Relaxed structures from a DFT study of an adlayer of atomic H on Al/Ni-terminated NiAl(110)

They can include metastable forms and reference structures, such as a clean host or a free molecule. Learned potentials proposed many of the starting structures, and made any amorphous part.

A slab (Al32H14Ni32), relaxed in rev-vdW-DF2 with the first 32 atoms held:
78
Lattice="9.9787 0 0 -3.3262 9.408 0 0 0 22.5" pbc="T T F"
Ni 0 0 6
Al 2.495 0 6
Ni 4.989 0 6
Al 7.484 0 6
Al -0.832 2.352 6
Ni 1.663 2.352 6
Al 4.158 2.352 6
Ni 6.652 2.352 6
Ni -1.663 4.704 6
Al 0.832 4.704 6
Ni 3.326 4.704 6
Al 5.821 4.704 6
Al -2.495 7.056 6
Ni 0 7.056 6
Al 2.495 7.056 6
Ni 4.989 7.056 6
Al 0.832 1.176 8.037
Ni 3.326 1.176 8.037
Al 5.821 1.176 8.037
Ni 8.316 1.176 8.037
Ni 0 3.528 8.037
Al 2.495 3.528 8.037
Ni 4.989 3.528 8.037
Al 7.484 3.528 8.037
Al -0.832 5.88 8.037
Ni 1.663 5.88 8.037
Al 4.158 5.88 8.037
Ni 6.653 5.88 8.037
Ni -1.663 8.232 8.037
Al 0.832 8.232 8.037
Ni 3.326 8.232 8.037
Al 5.821 8.232 8.037
Al 2.528 0.024 10.042
Al 4.134 2.309 10.03
Ni 1.612 2.36 10.021
Al 0.859 4.733 10.037
Ni 0.02 7.095 10.038
Ni 1.709 9.382 10.036
Al 9.109 2.319 10.064
Ni 6.628 2.365 10.136
Ni -1.644 4.673 10.128
Ni 3.36 4.713 10.097
Al 5.841 4.699 10.115
Al -2.484 7.023 10.067
Al 2.525 7.036 10.103
Ni 4.981 7.049 10.121
Ni -3.295 9.363 10.062
Al 4.181 9.405 10.098
Ni -0.006 3.534 11.972
Al 2.452 3.458 12.029
Ni -1.608 8.281 12.015
Al 5.846 1.13 12.089
Al 0.824 1.165 12.064
Ni 4.828 3.371 12.053
Al -0.721 5.902 12.053
Al 0.902 8.204 12.065
Al 5.894 8.242 12.1
Al 7.423 3.598 12.189
Al 4.347 5.765 12.19
Ni 3.357 8.229 12.244
Ni 3.249 1.14 12.294
Ni 1.685 5.841 12.29
Ni 8.299 1.277 12.351
Ni 6.878 6.053 12.414
H 4.545 1.996 13.048
H -0.414 2.192 13.023
H 1.197 4.362 13.022
H -0.431 9.064 13.041
H 3.038 6.645 13.069
H -1.902 7.028 13.095
H 4.641 9.113 13.086
H 2.208 1.89 13.246
H 0.678 6.632 13.242
H 2.314 8.922 13.23
H 7.272 2.013 13.327
H 4.447 4.31 13.283
H 5.718 6.615 13.329
H 7.183 4.845 13.442

A slab (Al32H16Ni32), relaxed in rev-vdW-DF2 with the first 32 atoms held:
80
Lattice="9.9787 0 0 -3.3262 9.408 0 0 0 22.5" pbc="T T F"
Ni 0 0 6
Al 2.495 0 6
Ni 4.989 0 6
Al 7.484 0 6
Al -0.832 2.352 6
Ni 1.663 2.352 6
Al 4.158 2.352 6
Ni 6.652 2.352 6
Ni -1.663 4.704 6
Al 0.832 4.704 6
Ni 3.326 4.704 6
Al 5.821 4.704 6
Al -2.495 7.056 6
Ni 0 7.056 6
Al 2.495 7.056 6
Ni 4.989 7.056 6
Al 0.832 1.176 8.037
Ni 3.326 1.176 8.037
Al 5.821 1.176 8.037
Ni 8.316 1.176 8.037
Ni 0 3.528 8.037
Al 2.495 3.528 8.037
Ni 4.989 3.528 8.037
Al 7.484 3.528 8.037
Al -0.832 5.88 8.037
Ni 1.663 5.88 8.037
Al 4.158 5.88 8.037
Ni 6.653 5.88 8.037
Ni -1.663 8.232 8.037
Al 0.832 8.232 8.037
Ni 3.326 8.232 8.037
Al 5.821 8.232 8.037
Ni 6.622 2.35 10.01
Al 9.14 2.269 10.019
Al 7.477 6.973 10.019
Ni 4.958 7.054 10.011
Al 2.504 0.019 10.089
Ni 4.986 0.034 10.077
Al 7.49 0.007 10.078
Ni 1.691 2.369 10.135
Al 4.148 2.406 10.094
Ni -1.611 4.65 10.082
Al 0.842 4.723 10.088
Ni 3.324 4.737 10.076
Al 5.827 4.711 10.078
Ni 0.027 7.073 10.135
Al 2.485 7.11 10.094
Ni -3.274 9.354 10.084
Ni -0.068 3.291 11.979
Ni -1.731 7.994 11.98
Al 5.794 1.274 12.064
Al 7.493 3.49 12.053
Al 4.13 5.978 12.064
Al 5.831 8.194 12.055
Al 0.94 1.031 12.158
Ni 5.054 3.653 12.25
Al 2.304 3.774 12.191
Al -0.723 5.734 12.158
Ni 3.393 8.356 12.25
Al 0.64 8.478 12.192
Ni 8.411 1.097 12.264
Ni 3.376 1.545 12.311
Ni 6.748 5.8 12.264
Ni 1.711 6.251 12.312
H 8.788 2.57 13.018
H 7.127 7.273 13.02
H 7.049 0.398 13.094
H 3.726 3.029 13.11
H 5.384 5.103 13.094
H 2.062 7.733 13.11
H 6.072 2.851 13.202
H 0.875 3.496 13.243
H 4.41 7.555 13.203
H -0.789 8.201 13.244
H 9.466 0.408 13.265
H 4.314 0.682 13.251
H 7.801 5.111 13.265
H 2.65 5.386 13.25
H 2.184 1.32 13.366
H 0.519 6.024 13.368

A slab (Al32H16Ni32), relaxed in rev-vdW-DF2 with the first 32 atoms held:
80
Lattice="9.9787 0 0 -3.3262 9.408 0 0 0 22.5" pbc="T T F"
Ni 0 0 6
Al 2.495 0 6
Ni 4.989 0 6
Al 7.484 0 6
Al -0.832 2.352 6
Ni 1.663 2.352 6
Al 4.158 2.352 6
Ni 6.652 2.352 6
Ni -1.663 4.704 6
Al 0.832 4.704 6
Ni 3.326 4.704 6
Al 5.821 4.704 6
Al -2.495 7.056 6
Ni 0 7.056 6
Al 2.495 7.056 6
Ni 4.989 7.056 6
Al 0.832 1.176 8.037
Ni 3.326 1.176 8.037
Al 5.821 1.176 8.037
Ni 8.316 1.176 8.037
Ni 0 3.528 8.037
Al 2.495 3.528 8.037
Ni 4.989 3.528 8.037
Al 7.484 3.528 8.037
Al -0.832 5.88 8.037
Ni 1.663 5.88 8.037
Al 4.158 5.88 8.037
Ni 6.653 5.88 8.037
Ni -1.663 8.232 8.037
Al 0.832 8.232 8.037
Ni 3.326 8.232 8.037
Al 5.821 8.232 8.037
Al -0.818 2.342 10.077
Ni 1.668 2.349 10.07
Al 4.172 2.342 10.077
Ni 6.657 2.349 10.071
Ni -1.657 4.7 10.071
Al 0.845 4.694 10.077
Ni 3.331 4.7 10.07
Al 5.835 4.694 10.077
Al -2.481 7.046 10.078
Al 2.509 7.046 10.077
Ni 0.005 7.052 10.071
Ni 4.995 7.052 10.071
Ni -3.322 9.404 10.07
Al -0.818 9.398 10.077
Ni 1.668 9.405 10.071
Al 4.172 9.398 10.077
Al 0.885 1.138 12.071
Al 5.875 1.138 12.072
Al 2.548 3.489 12.072
Al 7.537 3.49 12.072
Al -0.778 5.842 12.073
Al 4.211 5.841 12.072
Al 0.885 8.194 12.072
Al 5.875 8.194 12.072
Ni 3.326 1.175 12.258
Ni 8.316 1.176 12.258
Ni -0.001 3.527 12.259
Ni 4.989 3.528 12.259
Ni 1.663 5.88 12.259
Ni 6.651 5.879 12.26
Ni -1.663 8.233 12.259
Ni 3.325 8.232 12.258
H -0.339 2.004 13.08
H 4.651 2.005 13.08
H 1.324 4.356 13.079
H 6.313 4.356 13.082
H -2.003 6.707 13.081
H 2.986 6.707 13.081
H -0.34 9.059 13.082
H 4.649 9.059 13.08
H 2.308 1.897 13.239
H 7.298 1.896 13.239
H -1.018 4.248 13.239
H 3.97 4.247 13.239
H 0.644 6.599 13.239
H 5.633 6.6 13.239
H -2.682 8.953 13.239
H 2.308 8.953 13.239

A slab (Al32H16Ni32), relaxed in rev-vdW-DF2 with the first 32 atoms held:
80
Lattice="9.9787 0 0 -3.3262 9.408 0 0 0 22.5" pbc="T T F"
Ni 0 0 6
Al 2.495 0 6
Ni 4.989 0 6
Al 7.484 0 6
Al -0.832 2.352 6
Ni 1.663 2.352 6
Al 4.158 2.352 6
Ni 6.652 2.352 6
Ni -1.663 4.704 6
Al 0.832 4.704 6
Ni 3.326 4.704 6
Al 5.821 4.704 6
Al -2.495 7.056 6
Ni 0 7.056 6
Al 2.495 7.056 6
Ni 4.989 7.056 6
Al 0.832 1.176 8.037
Ni 3.326 1.176 8.037
Al 5.821 1.176 8.037
Ni 8.316 1.176 8.037
Ni 0 3.528 8.037
Al 2.495 3.528 8.037
Ni 4.989 3.528 8.037
Al 7.484 3.528 8.037
Al -0.832 5.88 8.037
Ni 1.663 5.88 8.037
Al 4.158 5.88 8.037
Ni 6.653 5.88 8.037
Ni -1.663 8.232 8.037
Al 0.832 8.232 8.037
Ni 3.326 8.232 8.037
Al 5.821 8.232 8.037
Ni 6.658 2.35 10.043
Ni -1.647 4.66 10.048
Al 7.449 7.021 10.025
Ni 4.955 7.051 10.048
Al 2.489 0.016 10.099
Ni 4.978 0.014 10.101
Al 7.485 0.011 10.082
Al -0.816 2.331 10.088
Ni 1.68 2.364 10.096
Al 4.158 2.38 10.081
Al 0.832 4.715 10.066
Ni 3.319 4.727 10.057
Al 5.81 4.705 10.074
Ni 0.001 7.062 10.078
Al 2.468 7.087 10.086
Ni -3.292 9.406 10.127
Al -0.896 5.854 12.029
Al 5.808 1.233 12.072
Al 7.462 3.529 12.059
Al 2.45 3.631 12.091
Al 4.093 5.935 12.071
Ni -1.76 8.048 12.053
Al 5.763 8.237 12.068
Al 0.68 8.338 12.141
Al 0.89 1.184 12.16
Ni 0.019 3.524 12.215
Ni 1.632 5.961 12.239
Ni 3.329 8.269 12.25
Ni 8.397 1.16 12.283
Ni 3.387 1.325 12.288
Ni 5.023 3.566 12.261
Ni 6.636 5.826 12.255
H 7.008 7.322 13.043
H 7.029 0.348 13.081
H 8.721 2.681 13.068
H 3.753 2.839 13.104
H 0.349 5.13 13.066
H 5.322 5.062 13.099
H 1.959 7.462 13.066
H 6.054 2.819 13.225
H 7.679 5.114 13.224
H 2.665 5.249 13.221
H 4.324 7.515 13.235
H -0.711 7.827 13.235
H 4.32 0.514 13.267
H 9.445 0.471 13.277
H 2.201 1.064 13.336
H 1.06 3.009 13.256

A slab (Al32H16Ni32), relaxed in rev-vdW-DF2 with the first 32 atoms held:
80
Lattice="9.9787 0 0 -3.3262 9.408 0 0 0 22.5" pbc="T T F"
Ni 0 0 6
Al 2.495 0 6
Ni 4.989 0 6
Al 7.484 0 6
Al -0.832 2.352 6
Ni 1.663 2.352 6
Al 4.158 2.352 6
Ni 6.652 2.352 6
Ni -1.663 4.704 6
Al 0.832 4.704 6
Ni 3.326 4.704 6
Al 5.821 4.704 6
Al -2.495 7.056 6
Ni 0 7.056 6
Al 2.495 7.056 6
Ni 4.989 7.056 6
Al 0.832 1.176 8.037
Ni 3.326 1.176 8.037
Al 5.821 1.176 8.037
Ni 8.316 1.176 8.037
Ni 0 3.528 8.037
Al 2.495 3.528 8.037
Ni 4.989 3.528 8.037
Al 7.484 3.528 8.037
Al -0.832 5.88 8.037
Ni 1.663 5.88 8.037
Al 4.158 5.88 8.037
Ni 6.653 5.88 8.037
Ni -1.663 8.232 8.037
Al 0.832 8.232 8.037
Ni 3.326 8.232 8.037
Al 5.821 8.232 8.037
Al 4.129 2.324 10.045
Al 9.118 2.324 10.045
Al 2.466 7.028 10.045
Al 7.455 7.028 10.045
Al 2.518 0.024 10.078
Al 7.507 0.024 10.078
Ni 1.625 2.383 10.092
Ni 6.614 2.383 10.091
Ni -1.647 4.696 10.078
Al 0.855 4.728 10.078
Ni 3.343 4.696 10.078
Al 5.844 4.728 10.078
Ni -0.038 7.087 10.092
Ni 4.951 7.087 10.091
Ni -3.31 9.4 10.078
Ni 1.679 9.4 10.078
Ni -0.046 3.456 11.981
Ni 4.943 3.457 11.982
Ni -1.709 8.16 11.982
Ni 3.281 8.161 11.982
Al 0.995 1.112 12.124
Al 5.984 1.113 12.124
Al 2.483 3.542 12.139
Al 7.473 3.541 12.139
Al -0.668 5.816 12.125
Al 4.322 5.817 12.124
Al 0.821 8.246 12.139
Al 5.81 8.245 12.139
Ni 3.488 1.241 12.302
Ni 8.477 1.239 12.302
Ni 1.826 5.945 12.302
Ni 6.815 5.944 12.302
H -0.245 2.175 13.016
H 4.744 2.176 13.016
H -1.908 6.88 13.016
H 3.082 6.88 13.016
H -0.48 4.357 13.205
H 4.508 4.358 13.205
H -2.144 9.061 13.205
H 2.844 9.062 13.205
H 2.437 1.953 13.274
H 7.427 1.952 13.274
H 0.775 6.657 13.274
H 5.764 6.657 13.274
H 3.788 0.07 13.366
H 8.778 0.069 13.366
H 2.126 4.774 13.366
H 7.115 4.774 13.366

A slab (Al32H20Ni32), relaxed in rev-vdW-DF2 with the first 32 atoms held:
84
Lattice="9.9787 0 0 -3.3262 9.408 0 0 0 22.5" pbc="T T F"
Ni 0 0 6
Al 2.495 0 6
Ni 4.989 0 6
Al 7.484 0 6
Al -0.832 2.352 6
Ni 1.663 2.352 6
Al 4.158 2.352 6
Ni 6.652 2.352 6
Ni -1.663 4.704 6
Al 0.832 4.704 6
Ni 3.326 4.704 6
Al 5.821 4.704 6
Al -2.495 7.056 6
Ni 0 7.056 6
Al 2.495 7.056 6
Ni 4.989 7.056 6
Al 0.832 1.176 8.037
Ni 3.326 1.176 8.037
Al 5.821 1.176 8.037
Ni 8.316 1.176 8.037
Ni 0 3.528 8.037
Al 2.495 3.528 8.037
Ni 4.989 3.528 8.037
Al 7.484 3.528 8.037
Al -0.832 5.88 8.037
Ni 1.663 5.88 8.037
Al 4.158 5.88 8.037
Ni 6.653 5.88 8.037
Ni -1.663 8.232 8.037
Al 0.832 8.232 8.037
Ni 3.326 8.232 8.037
Al 5.821 8.232 8.037
Ni 4.94 0.048 10.012
Al 9.124 2.291 10.014
Ni 4.981 7.037 10.04
Al -0.872 9.391 10.044
Ni 6.631 2.313 10.058
Al 4.164 2.39 10.059
Ni -1.615 4.673 10.086
Al 5.859 4.711 10.059
Al 0.808 4.751 10.101
Ni 3.265 4.755 10.053
Al 7.491 7.005 10.054
Al 2.475 7.087 10.071
Ni -3.273 9.377 10.132
Al 4.194 9.403 10.056
Ni 1.637 2.405 10.151
Ni 0.021 7.124 10.213
H 2.662 1.787 11.216
H 4.06 4.167 11.295
H 2.453 8.953 11.264
Ni -0.119 3.303 12.016
Al 5.774 1.376 12.143
Al 7.465 3.546 12.057
Al 4.129 6.06 12.109
Al 5.779 8.239 12.076
Ni 8.307 1.149 12.226
Al -0.748 5.782 12.164
Ni 6.693 5.828 12.24
Ni -1.789 8.074 12.172
Al 0.603 8.508 12.232
Al 0.882 1.064 12.274
Al 2.188 3.817 12.336
Ni 1.721 6.255 12.337
Ni 5.093 3.688 12.488
Ni 3.403 8.376 12.467
Ni 3.425 1.654 12.62
H 8.721 2.622 13.022
H 6.99 7.171 13.072
H 6.996 0.504 13.177
H 5.354 5.212 13.186
H 7.777 5.173 13.234
H 1.992 7.726 13.18
H 9.276 0.575 13.305
H 3.68 3.159 13.307
H 0.735 3.489 13.333
H 2.641 5.389 13.282
H -0.747 7.918 13.315
H -2.255 8.965 13.307
H 4.278 0.561 13.374
H 6.165 2.943 13.376
H 0.508 5.975 13.366
H 4.464 7.604 13.358
H 2.117 1.441 13.515

A slab (Al32H20Ni32), relaxed in rev-vdW-DF2 with the first 32 atoms held:
84
Lattice="9.9787 0 0 -3.3262 9.408 0 0 0 22.5" pbc="T T F"
Ni 0 0 6
Al 2.495 0 6
Ni 4.989 0 6
Al 7.484 0 6
Al -0.832 2.352 6
Ni 1.663 2.352 6
Al 4.158 2.352 6
Ni 6.652 2.352 6
Ni -1.663 4.704 6
Al 0.832 4.704 6
Ni 3.326 4.704 6
Al 5.821 4.704 6
Al -2.495 7.056 6
Ni 0 7.056 6
Al 2.495 7.056 6
Ni 4.989 7.056 6
Al 0.832 1.176 8.037
Ni 3.326 1.176 8.037
Al 5.821 1.176 8.037
Ni 8.316 1.176 8.037
Ni 0 3.528 8.037
Al 2.495 3.528 8.037
Ni 4.989 3.528 8.037
Al 7.484 3.528 8.037
Al -0.832 5.88 8.037
Ni 1.663 5.88 8.037
Al 4.158 5.88 8.037
Ni 6.653 5.88 8.037
Ni -1.663 8.232 8.037
Al 0.832 8.232 8.037
Ni 3.326 8.232 8.037
Al 5.821 8.232 8.037
Ni 6.625 2.325 10.036
Al 9.125 2.284 10.016
Al 5.859 4.678 10.03
Al -2.463 7.021 10.035
Ni 4.924 7.067 10.016
Al -0.853 9.393 10.025
Ni 5.003 0.02 10.056
Al 7.49 0.009 10.07
Al 4.155 2.373 10.058
Ni -1.632 4.682 10.102
Al 0.804 4.75 10.106
Ni 3.27 4.765 10.057
Al 2.457 7.113 10.1
Ni -3.274 9.359 10.136
Ni 1.653 2.41 10.17
Ni 0.009 7.115 10.203
H 2.654 1.693 11.208
H 5.743 6.408 11.22
H 4.137 4.262 11.291
Ni -0.143 3.297 12.017
Al 5.728 1.338 12.088
Al 7.453 3.527 12.063
Ni -1.773 8.106 12.145
Al 5.772 8.314 12.124
Ni 8.287 1.156 12.245
Al -0.752 5.788 12.186
Al 4.05 6.043 12.167
Al 0.663 8.562 12.179
Al 0.883 1.094 12.261
Al 2.143 3.828 12.349
Ni 1.682 6.257 12.349
Ni 3.297 8.4 12.254
Ni 6.764 5.814 12.414
Ni 5.106 3.703 12.489
Ni 3.391 1.736 12.633
H 8.715 2.594 13.042
H 6.942 0.441 13.108
H 6.969 7.26 13.107
H 2.016 7.749 13.146
H 5.313 5.215 13.229
H 4.363 7.615 13.192
H 9.202 0.455 13.317
H 3.678 3.221 13.309
H 0.678 3.536 13.344
H 2.601 5.408 13.32
H -0.699 7.975 13.254
H -2.153 9.036 13.286
H 4.197 0.599 13.381
H 6.139 2.894 13.353
H 7.872 5.189 13.369
H 0.492 6.016 13.393
H 2.097 1.504 13.53

A slab (Al32H20Ni32), relaxed in rev-vdW-DF2 with the first 32 atoms held:
84
Lattice="9.9787 0 0 -3.3262 9.408 0 0 0 22.5" pbc="T T F"
Ni 0 0 6
Al 2.495 0 6
Ni 4.989 0 6
Al 7.484 0 6
Al -0.832 2.352 6
Ni 1.663 2.352 6
Al 4.158 2.352 6
Ni 6.652 2.352 6
Ni -1.663 4.704 6
Al 0.832 4.704 6
Ni 3.326 4.704 6
Al 5.821 4.704 6
Al -2.495 7.056 6
Ni 0 7.056 6
Al 2.495 7.056 6
Ni 4.989 7.056 6
Al 0.832 1.176 8.037
Ni 3.326 1.176 8.037
Al 5.821 1.176 8.037
Ni 8.316 1.176 8.037
Ni 0 3.528 8.037
Al 2.495 3.528 8.037
Ni 4.989 3.528 8.037
Al 7.484 3.528 8.037
Al -0.832 5.88 8.037
Ni 1.663 5.88 8.037
Al 4.158 5.88 8.037
Ni 6.653 5.88 8.037
Ni -1.663 8.232 8.037
Al 0.832 8.232 8.037
Ni 3.326 8.232 8.037
Al 5.821 8.232 8.037
Ni 6.597 2.367 10.018
Ni 4.921 7.075 10.042
Al 7.444 7.06 9.951
Al 2.485 0.016 10.1
Ni 4.986 0.021 10.11
Al -0.788 2.362 10.058
Ni 1.673 2.36 10.124
Al 4.125 2.38 10.088
Al 0.82 4.725 10.099
Ni 3.319 4.729 10.102
Al 5.808 4.688 10.068
Ni 8.316 4.678 10.065
Ni -0.011 7.059 10.104
Al 2.447 7.08 10.079
Ni -3.306 9.402 10.131
Al 4.15 9.397 10.05
H 7.492 1.76 11.237
H -1.18 6.446 11.151
H 5.799 6.403 11.248
Al 5.758 1.196 12.117
Al 2.41 3.639 12.14
Al 7.504 3.599 12.086
Al 4.04 5.898 12.139
Ni -1.707 7.748 12.084
Al 0.688 8.346 12.12
Al 5.821 8.271 12.102
Al 0.908 1.143 12.159
Ni -0.024 3.485 12.175
Ni 1.64 6.029 12.218
Ni 3.375 8.282 12.223
Ni 3.368 1.327 12.309
Ni 5.022 3.553 12.254
Ni 8.481 1.136 12.45
Ni 6.648 5.756 12.588
H 0.261 5.145 12.756
H 7.002 0.313 13.107
H 8.756 2.72 13.118
H 3.743 2.829 13.111
H 7.007 7.321 13.139
H 1.956 7.462 13.065
H 6.087 2.743 13.153
H 5.228 5.006 13.199
H 4.362 7.489 13.19
H 4.271 0.47 13.29
H 2.181 1.071 13.35
H 1.055 3.136 13.274
H 2.578 5.254 13.268
H -0.722 7.92 13.344
H 9.548 0.45 13.403
H 7.554 4.914 13.579
Al -0.962 6.034 13.626
H -0.704 6.044 15.188

A slab (Al32H20Ni32), relaxed in rev-vdW-DF2 with the first 32 atoms held:
84
Lattice="9.9787 0 0 -3.3262 9.408 0 0 0 22.5" pbc="T T F"
Ni 0 0 6
Al 2.495 0 6
Ni 4.989 0 6
Al 7.484 0 6
Al -0.832 2.352 6
Ni 1.663 2.352 6
Al 4.158 2.352 6
Ni 6.652 2.352 6
Ni -1.663 4.704 6
Al 0.832 4.704 6
Ni 3.326 4.704 6
Al 5.821 4.704 6
Al -2.495 7.056 6
Ni 0 7.056 6
Al 2.495 7.056 6
Ni 4.989 7.056 6
Al 0.832 1.176 8.037
Ni 3.326 1.176 8.037
Al 5.821 1.176 8.037
Ni 8.316 1.176 8.037
Ni 0 3.528 8.037
Al 2.495 3.528 8.037
Ni 4.989 3.528 8.037
Al 7.484 3.528 8.037
Al -0.832 5.88 8.037
Ni 1.663 5.88 8.037
Al 4.158 5.88 8.037
Ni 6.653 5.88 8.037
Ni -1.663 8.232 8.037
Al 0.832 8.232 8.037
Ni 3.326 8.232 8.037
Al 5.821 8.232 8.037
Ni 0.014 0.02 10.043
Ni 6.689 2.345 10.043
Al 4.171 2.365 10.022
Al 0.797 4.644 10.013
Ni 8.288 4.701 10.036
Ni 4.925 7.056 9.999
Al -0.844 9.342 10.046
Ni 5.01 0.056 10.144
Al -0.804 2.342 10.077
Ni 1.74 2.336 10.133
Al 5.832 4.706 10.052
Ni 3.277 4.763 10.078
Ni 0.052 7.026 10.096
Al 2.478 7.125 10.102
Al 7.471 7.087 10.088
Al 7.53 0.01 10.162
H 4.242 4.275 11.259
H 5.688 6.81 11.357
Ni 3.331 1.096 11.958
Ni 1.558 5.703 11.982
Al 0.852 1.13 12.099
Al 5.709 1.44 12.148
Al 7.429 3.628 12.054
Al -0.866 5.915 12.055
Ni 0.029 3.507 12.201
Al 3.951 6.179 12.198
Al 0.889 8.194 12.177
Ni 8.368 1.306 12.279
Al 2.522 3.417 12.287
Ni 6.696 5.921 12.301
Ni -1.689 8.216 12.289
Ni 3.419 8.63 12.4
Ni 5.052 3.849 12.58
H 0.415 5.023 12.996
H 6.997 7.378 12.999
H 2.589 1.68 13.145
H 8.671 2.81 13.065
H 7.072 0.656 13.18
H 4.215 0.795 13.171
H 7.752 5.207 13.246
H 5.335 5.407 13.198
H 2.524 5.751 13.223
H 0.986 2.938 13.319
H -0.577 7.615 13.272
H 4.215 7.626 13.341
H 9.363 0.96 13.445
H 5.936 2.861 13.425
H 2.165 8.312 13.366
H -2.024 9.269 13.385
H 3.752 3.689 13.523
Al 5.766 8.607 13.521
H 5.866 8.474 15.098

A slab (Al32H22Ni32), relaxed in rev-vdW-DF2 with the first 32 atoms held:
86
Lattice="9.9787 0 0 -3.3262 9.408 0 0 0 22.5" pbc="T T F"
Ni 0 0 6
Al 2.495 0 6
Ni 4.989 0 6
Al 7.484 0 6
Al -0.832 2.352 6
Ni 1.663 2.352 6
Al 4.158 2.352 6
Ni 6.652 2.352 6
Ni -1.663 4.704 6
Al 0.832 4.704 6
Ni 3.326 4.704 6
Al 5.821 4.704 6
Al -2.495 7.056 6
Ni 0 7.056 6
Al 2.495 7.056 6
Ni 4.989 7.056 6
Al 0.832 1.176 8.037
Ni 3.326 1.176 8.037
Al 5.821 1.176 8.037
Ni 8.316 1.176 8.037
Ni 0 3.528 8.037
Al 2.495 3.528 8.037
Ni 4.989 3.528 8.037
Al 7.484 3.528 8.037
Al -0.832 5.88 8.037
Ni 1.663 5.88 8.037
Al 4.158 5.88 8.037
Ni 6.653 5.88 8.037
Ni -1.663 8.232 8.037
Al 0.832 8.232 8.037
Ni 3.326 8.232 8.037
Al 5.821 8.232 8.037
Ni 6.658 2.334 10.039
Al 9.124 2.267 10.027
Ni 3.279 4.689 10.026
Ni 8.284 4.716 10.039
Al -2.465 7.035 10.031
Ni 4.967 7.089 9.975
Al -0.843 9.397 10.034
Ni 4.995 0.004 10.054
Ni 1.609 2.408 10.125
Al 4.166 2.361 10.063
Al 5.797 4.705 10.086
Al 0.838 4.774 10.074
Ni -3.252 9.369 10.126
Al 4.153 9.405 10.074
Ni 0.043 7.109 10.189
Al 2.527 7.074 10.181
H 2.599 1.761 11.218
H -0.775 4.341 11.303
H 5.507 6.389 11.306
H 4.038 4.582 11.419
Al 5.733 8.25 12.034
Al 5.75 1.323 12.068
Ni -0.076 3.171 12.133
Al 7.404 3.514 12.092
Ni 8.267 1.165 12.246
Al 2.259 3.811 12.222
Al -0.767 5.954 12.244
Ni -1.807 8.098 12.164
Al 0.662 8.558 12.174
Al 0.897 1.029 12.303
Ni 6.721 5.82 12.321
Ni 3.286 8.368 12.306
Ni 4.989 3.704 12.418
Ni 1.685 6.292 12.411
Ni 3.429 1.603 12.584
H 6.947 0.453 13.118
H 8.673 2.613 13.105
H 6.94 7.235 13.074
H 7.823 5.092 13.241
H 5.269 5.221 13.164
H 2.021 7.726 13.225
H 9.202 0.444 13.273
H 6.04 2.926 13.308
H 3.659 3.117 13.277
H 0.874 3.47 13.349
H 4.453 7.809 13.294
H -0.725 7.899 13.254
H -2.182 8.987 13.344
H 4.213 0.548 13.438
H 2.4 5.261 13.383
H 0.477 5.919 13.422
H 2.163 1.422 13.519
Al 3.871 6.203 13.712
H 3.918 6.22 15.295

A slab (Al32H22Ni32), relaxed in rev-vdW-DF2 with the first 32 atoms held:
86
Lattice="9.9787 0 0 -3.3262 9.408 0 0 0 22.5" pbc="T T F"
Ni 0 0 6
Al 2.495 0 6
Ni 4.989 0 6
Al 7.484 0 6
Al -0.832 2.352 6
Ni 1.663 2.352 6
Al 4.158 2.352 6
Ni 6.652 2.352 6
Ni -1.663 4.704 6
Al 0.832 4.704 6
Ni 3.326 4.704 6
Al 5.821 4.704 6
Al -2.495 7.056 6
Ni 0 7.056 6
Al 2.495 7.056 6
Ni 4.989 7.056 6
Al 0.832 1.176 8.037
Ni 3.326 1.176 8.037
Al 5.821 1.176 8.037
Ni 8.316 1.176 8.037
Ni 0 3.528 8.037
Al 2.495 3.528 8.037
Ni 4.989 3.528 8.037
Al 7.484 3.528 8.037
Al -0.832 5.88 8.037
Ni 1.663 5.88 8.037
Al 4.158 5.88 8.037
Ni 6.653 5.88 8.037
Ni -1.663 8.232 8.037
Al 0.832 8.232 8.037
Ni 3.326 8.232 8.037
Al 5.821 8.232 8.037
Ni 4.922 0.054 10.027
Ni 6.611 2.32 10.021
Al 9.118 2.29 10.016
Al 5.865 4.684 10.029
Ni 4.919 7.053 9.99
Al -0.888 9.391 10.047
Ni 1.645 2.432 10.12
Al 4.16 2.39 10.052
Ni -1.627 4.702 10.086
Al 0.802 4.763 10.096
Ni 3.264 4.772 10.06
Al 7.481 7.041 10.065
Al 2.463 7.105 10.073
Al 4.232 9.405 10.11
Ni 0.021 7.127 10.195
Ni -3.282 9.393 10.159
H 2.652 1.831 11.214
H 2.528 8.93 11.215
H 4.098 4.22 11.287
H 5.78 6.649 11.277
Ni -0.087 3.308 11.991
Al 7.489 3.506 12.027
Al 5.809 1.338 12.11
Al 4.133 6.074 12.12
Al 0.919 1.077 12.224
Al -0.751 5.803 12.169
Ni -1.875 8.083 12.209
Al 0.553 8.493 12.235
Ni 8.386 1.113 12.302
Al 2.224 3.818 12.309
Ni 6.747 5.749 12.297
Ni 1.713 6.269 12.319
Ni 3.533 8.394 12.418
Ni 5.112 3.66 12.456
Ni 3.461 1.612 12.586
H 8.755 2.661 13
H 6.988 7.12 13.075
H 2.024 7.755 13.083
H 7.05 0.472 13.182
H 5.347 5.173 13.177
H 6.172 2.887 13.336
H 3.702 3.138 13.268
H 0.779 3.485 13.305
H 7.836 5.108 13.274
H 2.648 5.403 13.261
H -0.781 7.861 13.304
H 4.302 0.534 13.373
H 0.519 5.973 13.361
H 4.394 7.461 13.376
H -2.225 9.029 13.37
H 2.144 1.448 13.477
H 9.303 0.903 13.572
Al 5.886 8.506 13.57
H 5.972 8.315 15.145
